Relaxed structures: amorphous Ge47As16Se37

A learned potential made each cell by melting and quenching, and DFT then relaxed it at 0 K.

A cell of the glass, with its volume free (16 As, 47 Ge and 37 Se atoms), relaxed in r2SCAN+rVV10:
100
Lattice="13.7181 0 0 0 13.7181 0 0 0 13.7181" pbc="T T T"
Ge 3.593 4.432 0.077
As 5.874 1.446 0.165
As 8.189 4.231 0.602
Ge 9.545 9.738 0.63
Se 3.661 11.037 0.564
Ge 7.266 7.103 0.751
Ge 13.331 5.886 0.89
Ge 9.28 13.283 0.924
Se 0.05 3.036 0.968
Ge 11.932 10.117 1.187
Se 12.787 12.33 1.207
As 6.657 13.299 1.542
Ge 6.281 3.162 1.872
Se 3.123 0.772 1.969
Se 7.632 9.36 2.144
Ge 4.394 12.511 2.212
Se 4.397 4.572 2.293
Se 10.735 1.765 2.362
Ge 9.873 3.971 2.449
Se 11.613 5.64 2.77
Se 1.188 6.597 2.887
As 11.627 9.107 3.388
As 9.29 12.216 3.444
As 1.659 10.474 3.505
Se 7.032 6.278 3.882
As 3.808 9.275 3.854
Se 0.212 0.547 3.998
As 7.228 2.278 3.959
Ge 0.19 8.567 4.001
Ge 0.126 4.581 4.096
Ge 8.779 8.067 4.131
Ge 9.503 0.935 4.385
Ge 8.406 4.397 4.412
Ge 4.695 11.521 4.423
Ge 7.222 11.656 4.808
Se 2.817 3.071 4.944
Ge 10.933 10.972 4.962
Ge 12.956 12.476 5.267
Ge 5.564 1.286 5.607
Ge 1.849 1.042 5.673
Se 11.729 2.322 5.809
Se 7.547 9.54 5.945
As 1.198 11.078 5.879
Se 4.11 6.1 5.952
Ge 3.141 12.653 6.043
Ge 3.228 8.326 6.066
Ge 0.763 7.963 6.345
As 9.446 5.08 6.535
Se 0.167 5.594 6.463
Se 7.393 13.393 6.491
Ge 12.537 0.396 7.092
Ge 2.525 4.439 7.086
As 9.97 2.832 7.361
Se 5.78 3.058 7.471
Ge 9.448 10.417 7.54
Se 10.64 8.233 7.827
As 4.475 9.601 7.831
Se 0.885 1.312 7.856
Ge 7.313 5.014 7.857
Ge 6.004 7.206 8.101
Ge 4.062 12.043 8.251
Ge 0.625 8.379 8.816
Se 10.954 13.426 8.764
Ge 6.503 12.601 8.896
As 11.713 3.429 9.032
Ge 6.029 1.388 9.335
As 4.032 6.287 9.433
Ge 3.002 8.537 9.442
Se 8.053 10.35 9.697
Se 13.228 10.241 9.938
Se 2.32 12.432 9.861
Ge 9.975 7.645 10.049
Ge 7.49 8.083 10.062
Ge 10.522 1.61 10.184
Ge 10.529 5.192 10.247
Se 8.113 4.527 10.263
Se 13.55 6.638 10.253
Se 3.947 1.988 10.368
Ge 8.069 2.132 10.738
Se 0.838 3.214 11.129
Ge 12.111 8.365 11.217
Se 5.895 12.734 11.531
Ge 3.674 13.594 11.479
Se 3.073 9.421 11.633
Ge 4.651 6.528 11.752
Ge 0.887 10.369 12.12
Se 6.258 8.284 12.238
Se 11.461 1.028 12.343
Se 5.518 4.401 12.391
Ge 12.672 3.053 12.54
Se 11.161 4.881 12.59
Ge 0.019 12.776 12.691
Se 9.018 11.467 12.817
Ge 1.999 2.618 13.173
As 8.236 1.921 13.257
Se 2.809 6.622 13.256
As 13.219 8.628 13.415
Ge 2.216 0.15 13.505
Se 9.574 7.477 13.601
Ge 6.225 11.269 13.593

A cell of the glass, with its volume free (16 As, 47 Ge and 37 Se atoms), relaxed in r2SCAN+rVV10:
100
Lattice="13.7721 0 0 0 13.7721 0 0 0 13.7721" pbc="T T T"
Ge 2.707 8.285 0.125
Ge 12.688 9.542 0.16
Se 7.671 12.083 0.151
Ge 1.278 10.252 0.415
Se 11.21 11.324 0.539
Se 1.328 2.335 0.929
Se 8.964 8.279 0.856
Ge 12.739 3.233 1.265
Ge 4.872 5.75 1.434
Se 5.009 3.389 1.506
Ge 0.445 6.315 1.987
Ge 6.95 9.154 2.065
Ge 2.847 6.972 2.204
Se 12.514 8.208 2.291
Ge 1.556 12.867 2.299
Se 11.618 1.338 2.524
Se 3.793 0.253 2.677
As 1.887 10.498 2.859
Se 7.861 1.333 3.072
Ge 1.948 1.97 3.134
As 6.319 6.902 3.094
Se 13.223 4.665 3.287
Se 9.777 4.771 3.357
Ge 6.245 3.035 3.523
Ge 9.901 2.412 3.767
Ge 13.55 9.867 3.883
Se 8.033 10.03 4.076
As 0.423 0.326 4.183
Ge 7.559 4.957 4.221
Ge 4.254 7.866 4.172
Se 11.959 11.544 4.401
Se 2.601 3.764 4.509
As 9.673 8.379 4.649
Ge 4.109 0.244 5.137
Ge 4.235 10.257 5.103
Ge 4.538 2.643 5.386
As 0.269 8.325 5.716
Se 6.172 13.039 5.722
Se 2.012 13.091 5.779
Se 4.31 6.209 5.895
Se 10.625 1.821 5.995
Ge 10.86 10.089 5.962
As 7.602 3.856 6.382
As 8.802 7.341 6.736
Ge 2.295 9.461 6.666
Se 11.712 5.226 6.774
Ge 9.874 3.75 7.194
Se 9.228 11.341 7.226
Se 5.524 9.609 7.296
Se 1.089 5.728 7.549
As 12.538 9.143 7.495
Ge 2.942 7.224 7.611
Ge 4.742 3.612 7.71
Ge 7.938 9.374 7.731
Ge 6.412 5.514 7.799
Ge 11.008 7.207 7.907
Se 1.283 1.973 8.022
Ge 6.09 12.026 7.965
Ge 2.401 4.01 8.544
Se 0.277 12.589 8.634
Ge 2.157 10.997 8.718
As 3.864 12.783 8.895
Se 5.561 1.737 9.024
Se 11.409 0.44 9.248
Ge 12.838 2.654 9.391
Ge 9.474 3.618 9.675
Se 4.127 6.828 9.685
Ge 1.806 0.562 10.047
As 7.362 4.831 10.035
Se 7.64 9.212 10.129
Se 8.374 13.17 10.146
Ge 10.818 6.874 10.389
As 0.644 8.182 10.389
Se 11.239 10.545 10.377
Ge 9.641 1.354 10.723
Ge 2.738 5.091 10.721
Ge 12.617 12.507 10.665
Ge 8.417 7.039 10.816
As 11.32 4.566 10.982
As 4.266 9.724 11.013
As 1.811 10.25 11.042
Ge 5.94 2.935 11.056
Ge 4.587 12.158 11.193
Se 0.176 2.016 11.547
Ge 12.27 8.663 11.541
Ge 6.816 13.036 11.925
Se 3.915 3.587 12.126
Ge 1.615 6.786 12.185
Se 6.65 1.471 12.797
Ge 12.881 0.095 12.853
Ge 9.289 10.427 12.919
Se 10.307 1.649 12.975
As 5.39 6.745 12.952
Se 3.585 13.367 13.006
Ge 7.797 6.761 13.163
Ge 10.521 4.128 13.402
As 4.907 9.155 13.361
Se 13.575 5.875 13.471
Ge 1.347 12.669 13.521
Se 8.05 4.476 13.573

A cell of the glass, with its volume free (16 As, 47 Ge and 37 Se atoms), relaxed in r2SCAN+rVV10:
100
Lattice="13.7222 0 0 0 13.7222 0 0 0 13.7222" pbc="T T T"
Ge 10.13 9.727 0.121
Ge 12.763 12.967 0.139
Ge 3.885 10.605 0.151
Ge 5.626 2.761 0.314
Ge 2.547 0.491 0.441
Se 7.682 9.368 0.525
As 3.788 4.323 0.674
Ge 8.575 1.254 0.782
Se 1.661 10.313 0.922
Se 12.278 1.416 1.226
Ge 1.078 12.568 1.576
Ge 2.293 2.627 1.698
Se 10.927 11.686 1.664
Ge 7.555 11.479 1.797
Se 12.545 4.85 1.872
Se 9.281 6.129 2.116
As 1.953 6.861 2.091
Ge 4.198 7.852 2.122
Se 4.905 11.676 2.116
Ge 10.427 0.287 2.173
Se 7.076 2.43 2.2
Se 5.926 6.378 2.707
Ge 7.836 7.996 2.881
As 12.271 8.683 2.945
Ge 0.619 3.853 3.107
Ge 11.315 6.405 3.262
Se 3.74 1.887 3.542
Ge 4.097 9.854 3.573
Ge 0.813 8.225 3.836
As 2.347 5.369 4.014
Ge 1.07 12.509 4.026
As 10.743 0.475 4.632
Ge 1.884 10.29 4.569
Se 6.721 13.018 4.567
Ge 11.54 10.107 4.848
Se 0.008 2.405 4.889
Se 9.181 10.438 4.871
Ge 12.501 12.446 5.096
Ge 4.311 3.772 5.256
Se 7.604 4.257 5.281
Se 11.396 5.238 5.341
Se 5.592 9.42 5.33
Ge 8.945 12.761 5.516
Ge 2.261 2.259 5.723
Se 1.222 6.679 5.668
Ge 2.474 13.508 5.821
Ge 7.619 1.979 6.128
Se 8.446 7.62 6.347
Ge 4.99 13.282 6.276
Se 12.18 8.772 6.79
Ge 10.683 6.861 6.874
As 1.904 10.068 7.01
Se 5.342 1.826 7.119
Ge 7.264 5.654 7.15
Se 4.988 6.19 7.199
Ge 4.339 9.846 7.359
Ge 13.113 12.728 7.536
Se 11.107 2.531 7.658
Ge 7.928 9.812 7.77
As 1.804 12.388 7.913
Se 9.154 12.889 7.888
Se 5.259 11.922 8.22
Ge 8.951 1.656 8.316
Ge 12.606 1.118 8.89
Se 1.022 2.295 8.867
As 12.098 10.787 8.941
As 10.699 5.642 9.014
Ge 4.698 7.898 8.993
As 8.305 4.782 9.175
Se 13.448 6.986 9.287
Ge 9.796 9.771 9.512
Ge 5.983 3.061 10.041
Ge 2.366 7.277 9.973
Se 6.864 8.856 9.98
Se 4.212 4.771 10.219
Ge 13.589 9.224 10.246
Se 2.12 9.791 10.408
As 10.191 7.533 10.548
Ge 7.893 6.73 10.656
Se 4.713 1.076 10.769
As 9.338 1.067 10.865
Se 11.892 12.07 11.077
Ge 11.808 0.809 11.277
Ge 1.182 2.684 11.268
As 7.899 12.771 11.262
Ge 13.272 5.98 11.657
Ge 9.703 11.079 11.678
Se 12.789 3.649 11.847
Se 4.363 11.88 12.029
Ge 2.842 4.381 12.096
Se 1.158 0.441 12.161
Ge 7.006 3.677 12.251
As 1.816 6.575 12.357
Se 12.894 9.128 12.516
As 9.258 2.781 12.637
Se 7.139 6.027 12.77
Ge 11.358 7.208 12.788
Ge 4.888 0.551 13.09
Se 4.585 8.386 13.546
As 7.194 13.168 13.575

A cell of the glass, with its volume free (16 As, 47 Ge and 37 Se atoms), relaxed in r2SCAN+rVV10:
100
Lattice="13.7351 0 0 0 13.7351 0 0 0 13.7351" pbc="T T T"
Ge 1.585 1.032 0.033
Ge 2.724 5.831 0.135
Ge 13.171 10.828 0.161
Ge 12.139 6.703 0.335
As 11.33 1.17 0.398
Ge 3.955 1.801 0.5
Se 4.652 4.137 0.697
Ge 4.238 9.324 0.732
Ge 6.558 8.42 1.409
Se 0.037 3.843 1.552
Ge 10.076 8.922 1.561
Se 7.493 6.14 1.764
Ge 6.51 13.113 2.126
Se 1.221 13.578 2.087
Ge 8.043 2.541 2.208
Se 8.682 0.231 2.425
Ge 1.659 6.687 2.371
Se 2.481 8.874 2.435
Ge 10.023 4.023 2.497
Ge 8.073 10.05 2.621
Ge 13.712 10.949 2.648
As 4.865 1.105 2.751
As 12.811 6.698 2.778
Se 11.518 12.286 2.799
Ge 12.187 2.836 3.112
Ge 5.217 5.651 3.082
Ge 9.526 6.66 3.06
As 12.082 9.039 3.101
Ge 12.885 0.418 3.293
Ge 6.06 3.153 3.6
Se 6.181 11.361 3.657
Se 2.565 5.173 4.052
Se 8.561 8.602 4.592
Se 2.488 2.175 4.724
Se 9.066 4.695 4.71
Se 2.895 11.779 4.681
Ge 3.808 0.204 4.795
Se 5.82 6.973 5.083
Se 13.171 3.87 5.158
Ge 10.829 9.224 5.289
Se 13.105 0.014 5.638
Ge 11.244 5.325 5.942
Ge 3.76 6.213 5.934
Ge 6.475 2.441 5.977
Se 8.7 1.537 6.091
Ge 0.614 1.912 6.12
Se 10.348 11.373 6.272
Se 2.279 7.987 6.416
Ge 7.189 12.348 6.57
Se 0.196 10.817 6.651
As 5.152 0.412 6.825
Se 6.163 10.149 7.03
Ge 2.403 11.638 7.018
As 11.673 7.754 7.091
As 6.494 4.539 7.262
As 4.075 4.558 7.737
As 9.204 7.583 7.838
Ge 2.874 0.128 8.059
Se 11.208 4.187 8.102
Ge 4.197 10.359 8.278
Se 1.28 1.869 8.416
Ge 12.978 9.512 8.444
Ge 8.7 1.688 8.452
Ge 10.783 10.715 8.572
As 3.044 8.259 8.654
Ge 9.393 5.386 9.077
Se 0.556 6.241 9.131
Se 10.907 1.15 9.184
Se 7.678 13.27 9.162
As 7.527 3.739 9.37
Se 6.505 7.071 9.671
As 9.114 9.246 9.654
Ge 10 12.751 9.711
Ge 4.178 6.151 9.76
Ge 0.93 8.53 10.099
Ge 3.492 13.241 10.372
Se 4.661 11.177 10.484
Se 4.951 1.36 10.774
Ge 11.139 8.189 10.776
Se 13.283 13.484 10.919
As 12.576 3.606 11.323
Ge 0.515 5.286 11.258
As 9.659 6.215 11.364
Ge 7.175 6.652 11.981
Se 9.766 12.219 12.037
Ge 1.632 13.002 12.009
Se 2.427 4.186 12.105
Ge 6.04 4.327 12.178
As 9.821 2.372 12.533
Se 1.542 10.734 12.671
Ge 10.913 4.675 12.784
Se 4.004 7.525 12.795
Ge 11.949 12.833 12.836
Ge 5.932 0.979 12.941
Se 0.449 7.088 12.854
Se 7.423 8.862 12.893
As 11.402 9.046 13.237
Ge 13.317 2.442 13.378
Ge 7.595 2.768 13.51
Se 6.154 12.427 13.581

A cell of the glass, with its volume free (16 As, 47 Ge and 37 Se atoms), relaxed in r2SCAN+rVV10:
100
Lattice="13.7876 0 0 0 13.7876 0 0 0 13.7876" pbc="T T T"
Ge 3.394 0.552 0.11
Ge 1.999 8.078 0.344
Se 3.84 4.799 0.479
Se 12.848 2.103 0.66
Ge 9.006 2.32 0.797
As 12.79 5.568 0.788
Ge 4.856 11.512 0.848
Se 9.888 11.061 0.961
Se 13.575 9.241 1.074
Ge 4.571 2.572 1.24
Se 7.319 5.583 1.382
Ge 11.808 12.446 1.48
Ge 1.03 4.139 1.737
Ge 6.942 3.241 1.805
Se 6.091 13.557 1.863
Ge 11.033 2.053 2.227
Ge 13.445 7.242 2.448
Ge 3.485 8.749 2.518
Se 5.957 9.688 2.453
Ge 0.005 11.235 2.567
Se 9.433 7.874 2.954
As 2.957 2.516 3.198
Ge 9.812 10.258 3.154
As 8.896 13.668 3.239
As 2.662 0.095 3.43
Ge 1.652 6.005 3.399
As 11.354 0.009 3.529
Se 11.061 3.892 3.718
Se 3.954 6.717 3.711
Ge 13.472 3.724 3.927
Ge 4.997 13.33 3.945
Ge 11.66 7.799 4.146
Se 7.143 3.284 4.204
Se 12.015 10.303 4.221
Ge 5.084 10.919 4.336
As 8.27 11.611 4.495
Ge 7.601 6.864 4.597
Se 2.735 10.151 4.601
As 8.475 1.458 5.125
As 3.918 3.531 5.25
As 0.455 5.584 5.525
Ge 1.622 0.255 5.659
As 13.708 2.013 5.82
Ge 6.385 0.399 5.864
Se 9.387 5.784 6.064
Se 0.179 12.269 6.243
Ge 1.695 3.632 6.331
Se 7.429 8.683 6.385
Ge 5.665 10.326 6.644
Ge 11.224 7.452 6.656
As 9.39 11.939 6.691
Ge 4.741 1.885 6.868
Ge 3.332 9.277 6.863
Ge 2.874 6.67 7.282
Ge 9.641 9.494 7.291
Ge 7.039 12.309 7.396
Se 3.236 0.103 7.471
Se 5.251 5.785 7.599
Ge 1.386 10.744 7.632
Se 13.136 9.421 7.679
Se 7.842 3.335 8.287
Ge 8.55 5.639 8.383
Ge 5.443 3.528 8.632
Se 2.058 3.496 8.663
Se 12.614 5.717 8.662
Ge 0.255 1.641 8.793
Ge 6.72 7.261 9.081
Se 11.669 13.325 9.29
Ge 13.633 7.829 9.42
Se 4.711 10.196 9.629
Ge 2.248 7.23 9.669
Se 9.234 9.499 9.701
Se 7.275 12.973 9.68
As 10.563 5.43 9.907
Se 1.441 11.47 9.883
Se 12.826 2.834 10.58
Ge 12.807 11.484 10.632
Ge 1.633 0.293 10.71
Ge 10.41 7.704 10.867
Ge 11.297 1.08 11.038
Ge 5.566 11.941 11.017
As 5.417 3.539 11.1
Se 1.426 5.387 11.131
Ge 6.329 5.856 11.202
Ge 3.629 8.692 11.178
As 8.976 1.959 11.318
Se 4.158 0.107 11.435
As 12.658 8.481 11.521
Ge 3.254 4.015 12.13
Se 0.277 12.82 12.501
Se 5.036 7.398 12.57
Se 1.846 2.123 12.656
As 9.894 3.789 12.799
Ge 0.235 6.82 12.843
Se 2.562 10.037 12.782
Ge 8.131 5.532 12.899
Se 6.596 11.079 12.916
Se 9.278 7.651 12.964
Se 8.574 0.429 13.177
Ge 12.03 0.172 13.283

A cell of the glass, with its volume free (16 As, 47 Ge and 37 Se atoms), relaxed in r2SCAN+rVV10:
100
Lattice="13.741 0 0 0 13.741 0 0 0 13.741" pbc="T T T"
Se 1.433 2.734 0.073
Ge 2.667 10.09 0.123
Se 4.233 5.674 0.181
Se 0.87 6.296 0.674
Ge 12.703 9.99 0.677
Se 5.293 12.704 0.68
Se 9.034 12.871 0.701
Ge 9.258 10.369 0.752
Ge 2.1 12.438 0.883
Ge 3.8 3.364 1.035
Se 13.324 12.243 1.093
Ge 6.054 10.527 1.213
Se 4.331 8.909 1.316
Se 10.497 3.258 1.422
Se 6.827 3.372 1.952
As 11.127 7.254 2.103
Se 7.6 7.628 2.063
Ge 13.647 1.452 2.567
Ge 13.068 5.849 2.582
As 11.599 9.534 2.821
Ge 8.89 4.039 2.945
Ge 12.313 3.514 2.964
Ge 7.377 9.739 3.228
Ge 9.311 13.459 3.162
Ge 2.653 12.59 3.333
Ge 9.176 6.514 3.433
As 1.739 8.563 3.359
Se 2.764 4.622 3.545
Se 6.83 13.567 3.797
Se 3.63 0.981 3.882
Ge 1.7 2.453 4.025
Ge 1.109 6.312 4.182
As 12.472 0.089 4.328
Ge 13.582 9.871 4.311
Se 9.294 11.058 4.272
As 4.357 11.257 4.597
Ge 0.607 12.254 4.668
As 9.231 2.714 4.967
Se 4.776 7.376 5.221
Ge 3.18 9.202 5.205
As 11.415 3.812 5.351
Ge 6.738 8.658 5.373
Ge 7.565 12.23 5.587
Se 8.792 7.367 5.663
As 7.52 4.247 6.009
Ge 12.727 1.792 6.056
As 12.202 7.185 6.187
Se 6.023 2.389 6.338
Se 1.189 2.627 6.368
As 0.705 6.162 6.583
Ge 3.807 12.871 6.577
As 12.981 9.502 6.694
Se 1.419 12.227 6.94
Ge 1.49 8.503 6.958
Se 8.564 0.001 7.133
Ge 6.774 10.434 7.097
Se 3.86 5.094 7.724
Ge 8.672 4.276 8.212
Se 8.897 9.98 8.152
Ge 12.002 1.127 8.32
Se 11.882 12.455 8.336
Ge 5.003 3.073 8.375
Ge 11.569 6.783 8.54
As 5.098 11.537 8.461
Ge 9.553 12.203 8.656
As 9.789 2.098 8.932
Ge 3.649 1.039 9.163
Se 12.693 4.767 9.177
As 9.234 6.497 9.236
As 2.287 8.237 9.319
Ge 3.952 6.377 9.702
Ge 4.266 9.653 9.734
Se 1.668 2.674 9.828
Se 6.825 3.935 9.76
Se 5.831 7.885 9.91
Se 12.222 8.716 9.86
Ge 7.539 1.046 10.295
Ge 13.468 1.27 10.314
Se 8.934 12.554 10.941
Ge 0.416 7.936 10.996
Ge 10.295 3.029 11.11
As 5.087 0.769 11.247
Se 0.565 13.02 11.198
Ge 13.511 5.567 11.264
Ge 9.837 5.428 11.378
Ge 3.916 4.889 11.713
Se 3.599 10.905 11.705
Ge 1.625 4.064 11.837
Se 12.297 2.298 12.147
Ge 5.937 12.066 12.06
Se 8.636 1.889 12.494
Ge 4.929 2.802 12.532
Ge 2.373 0.384 12.601
Se 11.694 6.107 12.716
Se 11.01 10.234 12.667
Ge 11.073 12.83 12.765
Se 8.015 5.82 12.859
Se 7.303 9.798 13.035
Ge 7.117 3.653 13.306
Ge 0.735 8.544 13.467
